Relaxed structures from a DFT study of randomly placed interstitial C atoms in NiSi (Pnma); 3.1 per 100 lattice sites, begun on the site that a DFT search chose

They can include metastable forms, forms that only their symmetry keeps from distorting, and reference structures, such as a clean host or a free molecule. Many lattices were held, and may come from another functional. Learned potentials proposed many of the starting structures, and made any amorphous part.

A periodic cell (6 C, 96 Ni and 96 Si atoms), relaxed in PBEsol with the lattice free:
198
Lattice="-0.001 6.8262 -11.2551 -10.2215 -6.7593 -5.5888 -10.1714 6.7085 5.5573" pbc="T T T"
Ni -10.188 -0.83 -15.096
Si -11.762 0.741 -14.39
Si -13.741 2.312 -13.629
Si -8.546 2.537 -13.523
Ni -15.246 4.155 -13.145
Ni -10.139 4.235 -13.04
Ni -5.034 4.356 -13.023
Ni -10.088 0.797 -12.929
Ni -12.656 3.93 -12.64
Ni -7.63 4.296 -12.292
Ni -12.695 0.789 -12.232
Ni -7.601 0.929 -12.217
C -12.806 5.738 -11.889
Si -16.188 5.859 -11.857
Si -11.084 2.511 -11.766
Si -10.995 5.964 -11.781
Si -6.059 5.995 -11.769
Si -11.081 -0.822 -11.642
Si -6.022 2.767 -11.617
Si -14.132 4.305 -11.01
Si -9.341 4.283 -10.823
Si -4.127 4.348 -10.83
Si -9.29 -2.503 -10.706
Si -14.412 0.89 -10.738
Si -9.282 0.9 -10.704
Ni -12.805 -0.792 -10.18
Ni -12.798 2.545 -10.24
Ni -7.751 2.685 -10.227
Ni -17.861 5.914 -10.236
Ni -7.738 5.946 -10.206
Ni -2.552 5.992 -10.217
Ni -7.698 -0.79 -10.073
Ni -12.852 6.162 -9.997
Ni -15.369 5.59 -9.708
Ni -10.316 2.639 -9.553
Ni -15.316 2.686 -9.597
Ni -10.267 -4.21 -9.463
Ni -10.234 -0.804 -9.455
Ni -10.284 5.905 -9.512
Ni -5.147 5.904 -9.507
Ni -5.111 2.783 -9.443
Si -6.709 1.033 -9.008
Si -11.826 -2.47 -8.923
Si -11.827 0.89 -8.945
Si -17.008 4.153 -8.94
Si -11.925 4.276 -8.95
Si -6.761 4.318 -8.885
Si -1.596 4.34 -8.885
Si -16.687 7.424 -8.859
Si -6.75 7.467 -8.797
Si -11.782 7.598 -8.677
Si -8.637 2.718 -8.086
Si -13.698 -0.756 -8.017
Si -13.65 2.555 -8.011
Si -18.666 5.918 -7.982
Si -8.607 5.892 -7.954
Si -3.437 5.926 -7.983
Si -8.63 -0.782 -7.891
Si -3.412 2.665 -7.943
Si -8.57 9.218 -7.899
Si -13.652 9.314 -7.877
Si -13.529 6.01 -7.828
C -15.354 6.091 -7.846
Ni -10.092 11.03 -7.481
Ni -15.238 0.927 -7.418
Ni -10.155 0.971 -7.423
Ni -5.023 1.027 -7.425
Ni -15.272 4.132 -7.369
Ni -10.223 4.256 -7.385
Ni -5.059 7.493 -7.356
Ni -10.184 -2.587 -7.315
Ni -5.037 4.315 -7.349
Ni -10.105 7.569 -7.278
Ni -15.216 7.869 -7.13
Ni -7.561 1.268 -6.878
Ni -7.572 11.001 -6.857
Ni -12.7 -2.323 -6.811
Ni -12.643 11.098 -6.828
Ni -12.697 0.87 -6.716
Ni -17.809 4.186 -6.7
Ni -12.716 4.214 -6.69
Ni -7.633 4.246 -6.669
Ni -2.471 4.307 -6.655
Ni -7.645 -2.557 -6.649
Ni -7.61 7.541 -6.637
Ni -12.644 7.684 -6.523
C -7.682 -0.57 -6.269
Si -5.853 -0.724 -6.16
Si -16.271 5.902 -6.15
Si -5.985 9.291 -6.217
Si -11.056 9.385 -6.153
Si -11.023 12.736 -6.196
Si -11.033 -0.737 -6.138
Si -16.209 2.522 -6.075
Si -11.106 2.551 -6.096
Si -5.968 2.653 -6.06
Si -11.12 5.898 -6.08
Si -6.028 5.899 -6.054
Si -11.329 -4.17 -6.03
Si -9.207 11.009 -5.271
Si -9.061 0.768 -5.222
Si -4.143 0.913 -5.159
Si -9.269 -5.967 -5.144
Si -9.375 -2.673 -5.067
Si -14.598 -2.649 -5.103
Si -14.322 0.861 -5.146
Si -14.4 4.204 -5.146
Si -9.304 4.212 -5.131
Si -4.161 4.269 -5.122
Si -9.291 7.627 -5.108
C -12.775 -2.842 -4.984
Si -14.365 7.732 -5.021
Ni -7.669 9.286 -4.675
Ni -17.888 2.537 -4.579
Ni -12.781 2.571 -4.584
Ni -7.696 2.574 -4.551
Ni -2.589 2.605 -4.569
Ni -12.833 5.933 -4.627
Ni -7.712 5.948 -4.587
Ni -12.73 9.409 -4.602
Ni -12.851 -4.728 -4.458
Ni -7.697 -4.329 -4.471
Ni -12.771 -0.842 -4.529
Ni -7.739 -1.089 -4.436
Ni -15.38 5.941 -3.958
Ni -15.327 -0.821 -3.915
Ni -10.252 -0.789 -3.901
Ni -5.18 -0.777 -3.933
Ni -15.326 2.505 -3.866
Ni -10.224 2.466 -3.898
Ni -5.14 2.54 -3.87
Ni -10.266 5.923 -3.903
Ni -5.151 5.949 -3.89
Ni -10.204 9.395 -3.94
Ni -10.206 -4.397 -3.819
Si -11.725 -2.674 -3.436
Si -11.801 4.252 -3.371
Si -11.805 7.659 -3.418
Si -6.673 7.668 -3.383
Si -16.936 0.835 -3.31
Si -6.81 0.818 -3.331
Si -11.852 0.859 -3.32
Si -1.655 0.88 -3.311
Si -16.914 4.196 -3.304
Si -6.711 4.275 -3.341
Si -6.75 -2.632 -3.196
Si -13.702 6.018 -2.479
Si -3.507 -0.79 -2.399
Si -18.737 2.496 -2.367
Si -8.593 5.991 -2.437
Si -8.539 9.299 -2.405
Si -13.705 -0.908 -2.33
Si -8.616 -0.873 -2.322
Si -13.614 2.575 -2.35
Si -8.527 2.575 -2.344
Si -3.432 2.564 -2.342
Ni -10.14 7.689 -1.862
Ni -15.263 0.854 -1.764
Ni -5.106 0.904 -1.798
Ni -15.23 4.172 -1.77
Ni -10.148 4.16 -1.758
Ni -10.095 11 -1.787
Ni -10.182 0.939 -1.745
Ni -5.039 4.179 -1.746
Ni -12.678 4.487 -1.258
Ni -7.571 4.45 -1.214
Ni -12.671 7.626 -1.174
Ni -7.564 7.618 -1.155
Ni -17.774 0.772 -1.099
Ni -7.647 0.818 -1.104
Ni -2.508 0.806 -1.121
Ni -12.743 0.871 -1.122
Si -11.012 6.014 -0.596
Si -5.904 6.008 -0.56
Si -16.254 2.5 -0.497
Si -6.238 2.575 -0.476
Si -11.083 9.312 -0.536
Si -11.392 2.622 -0.431
Si -4.259 0.704 0.368
Si -9.365 0.773 0.443
Si -9.215 7.632 0.395
Si -14.547 0.737 0.476
Si -14.514 4.126 0.455
Si -9.492 4.138 0.467
C -12.676 3.908 0.582
C -7.664 3.984 0.62
Ni -12.761 5.91 0.964
Ni -7.659 5.952 0.992
Ni -7.742 2.138 1.213
Ni -12.881 2.089 1.251
Ni -10.217 5.972 1.647
Ni -5.211 2.308 1.709
Ni -15.386 2.444 1.784
Ni -10.256 2.386 1.794
Si -6.689 4.125 2.228
Si -11.752 4.159 2.24
Si -8.559 5.92 3.206
Ni -10.128 7.644 3.799

A periodic cell (6 C, 96 Ni and 96 Si atoms), relaxed in PBEsol with the lattice free:
198
Lattice="0.004 -0.0546 -11.1866 -10.2276 -10.1888 -0.0451 -10.1871 10.1468 0.0522" pbc="T T T"
Si -14.418 -2.665 -10.767
Si -14.378 -6.056 -10.708
Si -9.301 -5.976 -10.701
Si -9.273 -2.56 -10.652
Si -4.186 -2.557 -10.709
Si -19.495 0.736 -10.675
Si -9.284 0.821 -10.679
Si -4.149 0.773 -10.712
Si -9.286 4.162 -10.691
Si -9.221 7.486 -10.747
Si -14.397 0.832 -10.61
Si -14.398 4.181 -10.547
Ni -12.798 -4.321 -10.179
Ni -12.88 -0.929 -10.24
Ni -7.77 -7.664 -10.068
Ni -7.701 -4.265 -10.121
Ni -17.899 -0.941 -10.134
Ni -7.699 -0.863 -10.12
Ni -2.57 -0.89 -10.14
Ni -2.551 2.423 -10.12
Ni -12.81 2.515 -10.078
Ni -7.691 2.485 -10.124
Ni -7.676 5.796 -10.136
Ni -12.805 5.88 -10.076
Ni -10.245 -7.692 -9.468
Ni -15.345 -4.365 -9.498
Ni -10.255 -4.296 -9.473
Ni -15.426 -0.969 -9.532
Ni -10.241 9.085 -9.545
Ni -5.156 -4.224 -9.427
Ni -10.243 -0.869 -9.419
Ni -5.134 -0.867 -9.445
Ni -5.117 2.448 -9.431
Ni -10.275 2.508 -9.442
Ni -10.243 5.85 -9.44
Ni -15.364 2.489 -9.286
Si -16.976 -2.711 -8.952
Si -11.805 -2.587 -8.995
Si -11.84 0.766 -8.956
Si -11.851 -6.026 -8.933
Si -6.725 -5.943 -8.866
Si -6.752 -2.546 -8.89
Si -16.945 0.775 -8.851
Si -6.73 0.805 -8.858
Si -6.71 4.142 -8.862
Si -1.491 0.751 -8.839
Si -11.853 4.194 -8.821
Si -11.846 7.52 -8.838
Si -13.772 -0.939 -8.113
Si -13.631 -4.295 -7.96
Si -8.587 -7.614 -7.879
Si -8.551 -4.27 -7.93
Si -18.545 -0.941 -7.897
Si -8.591 -0.853 -7.901
Si -3.423 -0.843 -7.93
Si -8.562 2.49 -7.939
Si -3.428 2.472 -7.924
Si -8.598 5.774 -7.902
Si -13.626 2.441 -7.828
Si -13.665 5.897 -7.847
C -10.116 9.34 -7.665
Ni -15.287 -2.727 -7.451
Ni -10.186 -5.896 -7.392
Ni -5.05 -2.494 -7.403
Ni -10.154 0.893 -7.362
Ni -10.15 -2.665 -7.332
Ni -15.266 0.782 -7.293
Ni -5.047 0.822 -7.332
Ni -10.192 4.061 -7.287
Ni -5.037 4.136 -7.348
Ni -10.135 7.421 -7.273
Ni -10.14 -9.148 -7.221
Ni -15.234 4.198 -7.241
Ni -12.649 -2.372 -6.891
Ni -12.684 0.514 -6.841
Ni -12.75 -6.014 -6.718
Ni -7.556 -5.938 -6.663
Ni -7.631 -2.53 -6.677
Ni -7.595 7.446 -6.654
Ni -17.766 0.808 -6.598
Ni -7.614 0.827 -6.645
Ni -2.488 0.833 -6.642
Ni -7.622 4.127 -6.638
Ni -12.712 4.178 -6.602
Ni -12.661 7.59 -6.635
Si -6.031 -4.171 -6.179
Si -16.272 -1.023 -6.21
Si -10.946 -0.877 -6.156
Si -11.155 -7.577 -6.06
Si -11.391 -4.229 -6.099
Si -0.913 -0.865 -6.106
Si -6.032 -0.847 -6.084
Si -16.214 2.5 -6.061
Si -6.019 2.476 -6.056
Si -6.035 5.775 -6.086
Si -11.349 2.343 -5.985
Si -11.119 5.809 -6.031
Si -14.523 -2.812 -5.299
Si -9.25 -6.063 -5.236
Si -4.153 -2.42 -5.233
Si -9.266 -2.595 -5.107
Si -14.532 0.733 -5.143
Si -4.164 0.817 -5.119
Si -9.315 0.886 -5.11
Si -4.23 4.097 -5.137
Si -9.303 4.174 -5.098
Si -9.262 7.509 -5.073
C -12.714 -2.838 -5.033
Si -19.464 0.835 -5.037
C -12.732 0.961 -4.957
Si -14.369 4.318 -5.046
Ni -7.718 -4.226 -4.605
Ni -17.956 -0.972 -4.597
Ni -7.697 -7.664 -4.54
Ni -12.69 -0.949 -4.55
Ni -7.688 -0.806 -4.532
Ni -2.552 -0.839 -4.547
Ni -7.702 2.491 -4.519
Ni -2.593 2.484 -4.493
Ni -7.696 5.814 -4.517
Ni -12.783 5.982 -4.499
Ni -12.904 -4.658 -4.381
Ni -12.792 2.782 -4.285
Ni -15.392 -1.211 -4.101
Ni -10.323 -4.628 -4.031
Ni -5.17 -3.945 -4.039
Ni -15.405 -4.404 -3.872
Ni -10.186 -0.815 -3.866
Ni -5.149 -0.839 -3.863
Ni -10.215 9.259 -3.868
Ni -10.229 -7.641 -3.833
Ni -15.312 2.499 -3.826
Ni -5.146 2.459 -3.818
Ni -10.248 2.569 -3.806
Ni -10.221 5.87 -3.808
C -10.163 -2.791 -3.449
C -15.303 0.588 -3.387
C -15.364 4.365 -3.391
Si -6.989 -5.882 -3.26
Si -16.979 -2.677 -3.328
Si -11.983 -2.74 -3.27
Si -6.798 -2.52 -3.279
Si -11.799 0.827 -3.274
Si -1.592 0.826 -3.261
Si -11.858 -6.133 -3.15
Si -17.124 0.741 -3.24
Si -6.722 0.834 -3.249
Si -6.73 4.145 -3.237
Si -11.819 7.602 -3.234
Si -11.849 4.372 -3.126
Si -8.794 -4.102 -2.41
Si -13.97 -0.724 -2.355
Si -8.57 -7.605 -2.261
Si -18.776 -0.936 -2.335
Si -3.456 -0.873 -2.327
Si -8.502 -0.781 -2.283
Si -8.582 2.523 -2.297
Si -3.465 2.487 -2.253
Si -13.836 5.876 -2.289
Si -8.541 5.862 -2.283
Si -13.738 -4.34 -2.233
Si -13.549 2.626 -2.132
Ni -10.151 -9.37 -1.779
Ni -15.275 -2.584 -1.792
Ni -10.12 7.566 -1.755
Ni -10.146 -5.944 -1.702
Ni -5.079 -2.513 -1.741
Ni -5.042 0.812 -1.724
Ni -10.172 0.855 -1.704
Ni -10.145 4.222 -1.685
Ni -5.048 4.151 -1.697
Ni -10.141 -2.312 -1.587
Ni -15.25 1.122 -1.533
Ni -15.253 4.074 -1.504
Ni -7.646 -5.802 -1.061
Ni -17.783 -2.614 -1.106
Ni -7.616 -2.576 -1.057
Ni -12.738 -2.524 -1.137
Ni -12.739 0.786 -1.075
Ni -2.466 0.799 -1.052
Ni -12.696 -5.993 -0.998
Ni -17.827 0.787 -1.04
Ni -7.597 0.883 -1.023
Ni -7.595 4.175 -1.028
Ni -12.718 7.566 -1.024
Ni -12.709 4.343 -0.918
Si -11.103 -7.682 -0.502
Si -11.114 -4.201 -0.514
Si -6.005 -4.215 -0.472
Si -0.917 -0.909 -0.546
Si -16.217 -0.843 -0.548
Si -6.043 -0.848 -0.469
Si -11.16 2.542 -0.455
Si -5.997 5.876 -0.485
Si -11.135 -0.765 -0.395
Si -5.989 2.499 -0.438
Si -11.101 5.939 -0.437
Si -16.327 2.577 -0.264

A periodic cell (6 C, 96 Ni and 96 Si atoms), relaxed in PBEsol with the lattice free:
198
Lattice="5.0927 0.1081 -11.1784 10.1975 6.7403 5.5313 5.0909 -13.5762 0.126" pbc="T T T"
Si 5.921 -2.471 -10.571
Si 11.023 -12.611 -10.534
Ni 7.607 -7.423 -10.129
Ni 7.58 -4.188 -10.088
Ni 7.53 -0.745 -10.06
Ni 10.15 -10.623 -9.524
Ni 10.178 -7.506 -9.399
Ni 10.119 -4.125 -9.435
Ni 4.998 -0.786 -9.362
Si 8.513 -2.469 -8.861
Si 8.525 0.91 -8.854
Si 8.795 -12.435 -8.841
Si 13.661 -9.23 -8.79
Si 8.505 -9.097 -8.842
Si 8.585 -5.831 -8.808
Si 11.813 -4.052 -8.002
Si 6.693 -7.507 -7.879
Si 6.76 -4.223 -7.876
Si 11.782 -0.761 -7.917
Si 11.99 -10.997 -7.798
Si 11.808 -7.497 -7.796
Si 6.679 -0.882 -7.848
C 10.164 -11.121 -7.687
Ni 10.259 -5.79 -7.306
Ni 10.198 -2.489 -7.337
Ni 10.207 0.905 -7.323
Ni 15.326 -9.309 -7.23
Ni 10.21 -9.188 -7.241
Ni 15.409 -5.798 -7.242
Ni 5.13 -2.723 -7.174
Ni 5.143 0.657 -7.148
Ni 12.867 -5.529 -6.785
Ni 12.758 -2.421 -6.69
Ni 12.748 4.311 -6.654
Ni 12.764 -9.297 -6.553
Ni 7.682 -9.148 -6.614
Ni 7.701 -5.886 -6.591
Ni 7.674 -2.53 -6.599
Ni 7.701 0.826 -6.61
Ni 12.756 0.916 -6.65
C 12.754 -7.342 -6.117
Si 14.416 -3.989 -6.147
Si 9.258 -0.825 -6.075
Si 14.353 -0.753 -6.122
Si 9.225 2.582 -6.068
Si 14.342 2.623 -6.089
Si 9.183 -10.953 -6.033
Si 14.568 -7.59 -5.992
Si 9.33 -7.495 -6.003
Si 9.289 -4.185 -6.026
Si 19.199 -7.405 -5.872
Si 4.308 -0.979 -5.913
Si 16.279 -2.346 -5.257
Si 16.185 0.903 -5.19
Si 11.352 -6.018 -5.132
Si 16.138 -5.802 -5.071
Si 11.091 -2.535 -5.113
Si 11.084 0.864 -5.127
Si 11.059 4.168 -5.117
Si 10.993 -9.371 -4.993
Si 6.059 -9.318 -5.044
Si 6.007 -5.866 -5.049
Si 6.053 -2.582 -4.99
Si 6.029 0.786 -5.037
C 17.938 -6.088 -4.869
Ni 17.835 -4.023 -4.648
Ni 12.666 -0.824 -4.615
Ni 7.636 -7.567 -4.479
Ni 7.637 -4.258 -4.471
Ni 12.696 -4.164 -4.542
Ni 7.607 -0.86 -4.485
Ni 12.679 2.534 -4.526
Ni 7.541 2.557 -4.531
Ni 7.582 -11.037 -4.439
Ni 12.643 -7.9 -4.282
Ni 2.458 -1.072 -4.266
Ni 12.644 5.628 -4.341
Ni 15.27 -3.887 -4.018
Ni 10.097 -0.819 -3.884
Ni 15.251 -0.773 -3.907
Ni 15.236 2.502 -3.854
Ni 10.079 -11.097 -3.783
Ni 5.118 -7.591 -3.821
Ni 10.156 -7.573 -3.773
Ni 10.179 -4.268 -3.831
Ni 10.132 2.492 -3.828
Ni 15.176 -7.743 -3.737
Ni 5.089 -4.19 -3.715
Ni 5.058 -0.87 -3.734
C 15.176 -5.771 -3.481
Si 8.587 -2.556 -3.262
Si 13.651 -2.459 -3.301
Si 3.396 0.802 -3.253
Si 13.648 0.82 -3.326
Si 8.52 0.871 -3.262
Si 8.587 -9.301 -3.232
Si 13.388 -5.973 -3.24
Si 8.607 -5.911 -3.199
Si 13.69 4.115 -3.162
Si 13.648 -9.452 -3.048
Si 3.506 -2.499 -2.936
Si 16.904 -4.106 -2.432
Si 11.782 -0.923 -2.445
Si 6.798 -7.573 -2.288
Si 11.859 -4.194 -2.285
Si 6.762 -0.85 -2.266
Si 6.657 2.517 -2.313
Si 11.836 2.458 -2.294
Si 6.719 -11.02 -2.216
Si 6.787 -4.238 -2.235
Si 1.581 -0.865 -2.155
Si 16.896 -7.79 -2.137
Si 11.798 -7.712 -2.139
Ni 5.221 -9.207 -1.772
Ni 15.365 -2.522 -1.77
Ni 5.17 -5.904 -1.698
Ni 10.282 -5.927 -1.664
Ni 10.25 -2.542 -1.745
Ni 5.103 0.828 -1.727
Ni 10.219 0.851 -1.732
Ni 15.331 0.918 -1.738
Ni 10.205 4.137 -1.665
Ni 10.212 -9.361 -1.615
Ni 15.333 -6.095 -1.617
Ni 5.226 -2.529 -1.618
Ni 17.854 -5.743 -1.313
Ni 12.799 0.574 -1.209
Ni 12.828 -2.487 -1.086
Ni 7.741 -9.295 -1.019
Ni 7.743 -5.931 -0.988
Ni 12.79 -5.928 -1.015
Ni 7.722 -2.533 -1.02
Ni 7.664 0.849 -1.04
Ni 2.551 0.883 -1.023
Ni 12.752 4.093 -0.979
Ni 12.741 -9.396 -0.875
Ni 2.546 -2.53 -0.833
C 12.706 6.094 -0.608
Si 9.314 -4.221 -0.477
Si 14.441 -4.247 -0.527
Si 9.276 -0.854 -0.494
Si 14.501 -0.881 -0.495
Si 9.253 -11.04 -0.355
Si 4.22 -7.575 -0.45
Si 9.306 -7.618 -0.391
Si 4.187 -4.234 -0.434
Si 4.129 -0.831 -0.43
Si 9.212 2.501 -0.434
Si 14.348 -7.674 -0.336
Si 14.139 2.363 -0.318
Si 6.086 -9.198 0.442
Si 16.419 -6.141 0.487
Si 6.035 -5.928 0.516
Si 6.032 -2.527 0.536
Si 11.164 -2.506 0.456
Si 5.975 0.825 0.485
Si 10.963 0.888 0.471
Si 10.943 4.202 0.543
Si 11.069 -9.36 0.639
Si 11.131 -5.924 0.555
C 12.786 1.096 0.63
Ni 7.615 -4.221 1.013
Ni 12.75 -4.221 0.986
Ni 12.747 -0.863 1.017
Ni 7.589 -0.825 1.038
Ni 7.539 2.515 1.086
Ni 7.577 -11.051 1.173
Ni 12.663 -7.652 1.168
Ni 7.65 -7.596 1.175
Ni 12.603 2.885 1.321
Ni 15.303 -4.311 1.699
Ni 10.177 -4.167 1.711
Ni 10.146 -0.835 1.704
Ni 5.022 2.503 1.743
Ni 5.004 -0.865 1.762
Ni 10.044 2.525 1.818
Ni 10.161 -7.618 1.852
Ni 15.196 -7.617 1.891
Si 13.745 -2.542 2.223
Si 13.672 -5.891 2.301
Si 8.65 -5.844 2.297
Si 8.542 -2.513 2.262
Si 8.515 0.82 2.332
Si 13.71 0.89 2.299
Si 8.517 4.243 2.322
Si 11.859 -4.123 3.17
Si 11.862 -0.836 3.201
Si 6.702 2.49 3.286
Si 11.857 -7.62 3.4
Si 11.714 2.612 3.415
Ni 10.257 -2.46 3.735
Ni 10.236 0.817 3.814
Ni 15.328 -5.983 3.933
Ni 10.138 4.315 3.933
Ni 12.839 -5.682 4.419
Ni 12.86 -2.487 4.432
Ni 12.792 0.838 4.465
Si 14.491 -4.113 5.009
